Relaxed structures: LaNiGeN

In LaNiGeN, every Ni atom was replaced by V, Co, Pd or Pt. Each began in the structure of LaNiGeN, and the atoms and the lattice relaxed within its symmetry.

LaNiGeN (P4/nmm), relaxed in PBEsol (Quantum ESPRESSO):
{"group": "P4/nmm", "origin": 2, "cell": {"a": 3.811, "c": 8.624}, "sites": [["Ge", "2c", 0.25, 0.25, 0.1526], ["La", "2c", 0.25, 0.25, 0.6532], ["N", "2c", 0.25, 0.25, 0.3748], ["Ni", "2a", 0.25, 0.75, 0]]}

LaNiGeN (P4/nmm), relaxed in vdW-DF3-opt2 (Quantum ESPRESSO):
{"group": "P4/nmm", "origin": 2, "cell": {"a": 3.834, "c": 8.667}, "sites": [["Ge", "2c", 0.25, 0.25, 0.1516], ["La", "2c", 0.25, 0.25, 0.6536], ["N", "2c", 0.25, 0.25, 0.3748], ["Ni", "2a", 0.25, 0.75, 0]]}

LaVGeN (P4/nmm), relaxed in PBEsol (Quantum ESPRESSO):
{"group": "P4/nmm", "origin": 2, "cell": {"a": 3.752, "c": 9.335}, "sites": [["Ge", "2c", 0.25, 0.25, 0.1778], ["La", "2c", 0.25, 0.25, 0.6444], ["N", "2c", 0.25, 0.25, 0.3838], ["V", "2a", 0.25, 0.75, 0]]}

LaVGeN (P4/nmm), relaxed in vdW-DF3-opt2 (Quantum ESPRESSO):
{"group": "P4/nmm", "origin": 2, "cell": {"a": 3.772, "c": 9.387}, "sites": [["Ge", "2c", 0.25, 0.25, 0.1768], ["La", "2c", 0.25, 0.25, 0.6448], ["N", "2c", 0.25, 0.25, 0.3839], ["V", "2a", 0.25, 0.75, 0]]}

LaCoGeN (P4/nmm), relaxed in vdW-DF3-opt2 (Quantum ESPRESSO):
{"group": "P4/nmm", "origin": 2, "cell": {"a": 3.837, "c": 8.555}, "sites": [["Co", "2a", 0.25, 0.75, 0], ["Ge", "2c", 0.25, 0.25, 0.147], ["La", "2c", 0.25, 0.25, 0.6566], ["N", "2c", 0.25, 0.25, 0.3743]]}

LaPdGeN (P4/nmm), relaxed in vdW-DF3-opt2 (Quantum ESPRESSO):
{"group": "P4/nmm", "origin": 2, "cell": {"a": 3.955, "c": 8.919}, "sites": [["Ge", "2c", 0.25, 0.25, 0.168], ["La", "2c", 0.25, 0.25, 0.6469], ["N", "2c", 0.25, 0.25, 0.3812], ["Pd", "2a", 0.25, 0.75, 0]]}

LaPtGeN (P4/nmm), relaxed in r2SCAN (VASP):
{"group": "P4/nmm", "origin": 2, "cell": {"a": 4.004, "c": 8.788}, "sites": [["Ge", "2c", 0.25, 0.25, 0.1676], ["La", "2c", 0.25, 0.25, 0.6496], ["N", "2c", 0.25, 0.25, 0.3812], ["Pt", "2a", 0.25, 0.75, 0]]}

LaPtGeN (P4/nmm), relaxed in vdW-DF3-opt2 (Quantum ESPRESSO):
{"group": "P4/nmm", "origin": 2, "cell": {"a": 3.979, "c": 8.848}, "sites": [["Ge", "2c", 0.25, 0.25, 0.1693], ["La", "2c", 0.25, 0.25, 0.6492], ["N", "2c", 0.25, 0.25, 0.3824], ["Pt", "2a", 0.25, 0.75, 0]]}

LaVGeN (P4/nmm), held on the lattice of LaNiGeN, relaxed in r2SCAN (VASP):
{"group": "P4/nmm", "origin": 2, "cell": {"a": 3.849, "c": 8.646}, "sites": [["Ge", "2c", 0.25, 0.25, 0.1746], ["La", "2c", 0.25, 0.25, 0.652], ["N", "2c", 0.25, 0.25, 0.3886], ["V", "2a", 0.25, 0.75, 0]]}

LaVGeN (P4/nmm), held on the lattice of LaNiGeN, relaxed in PBEsol (Quantum ESPRESSO):
{"group": "P4/nmm", "origin": 2, "cell": {"a": 3.811, "c": 8.624}, "sites": [["Ge", "2c", 0.25, 0.25, 0.1756], ["La", "2c", 0.25, 0.25, 0.6521], ["N", "2c", 0.25, 0.25, 0.3892], ["V", "2a", 0.25, 0.75, 0]]}

LaVGeN (P4/nmm), held on the lattice of LaNiGeN, relaxed in vdW-DF3-opt2 (Quantum ESPRESSO):
{"group": "P4/nmm", "origin": 2, "cell": {"a": 3.834, "c": 8.666}, "sites": [["Ge", "2c", 0.25, 0.25, 0.1745], ["La", "2c", 0.25, 0.25, 0.6524], ["N", "2c", 0.25, 0.25, 0.3888], ["V", "2a", 0.25, 0.75, 0]]}
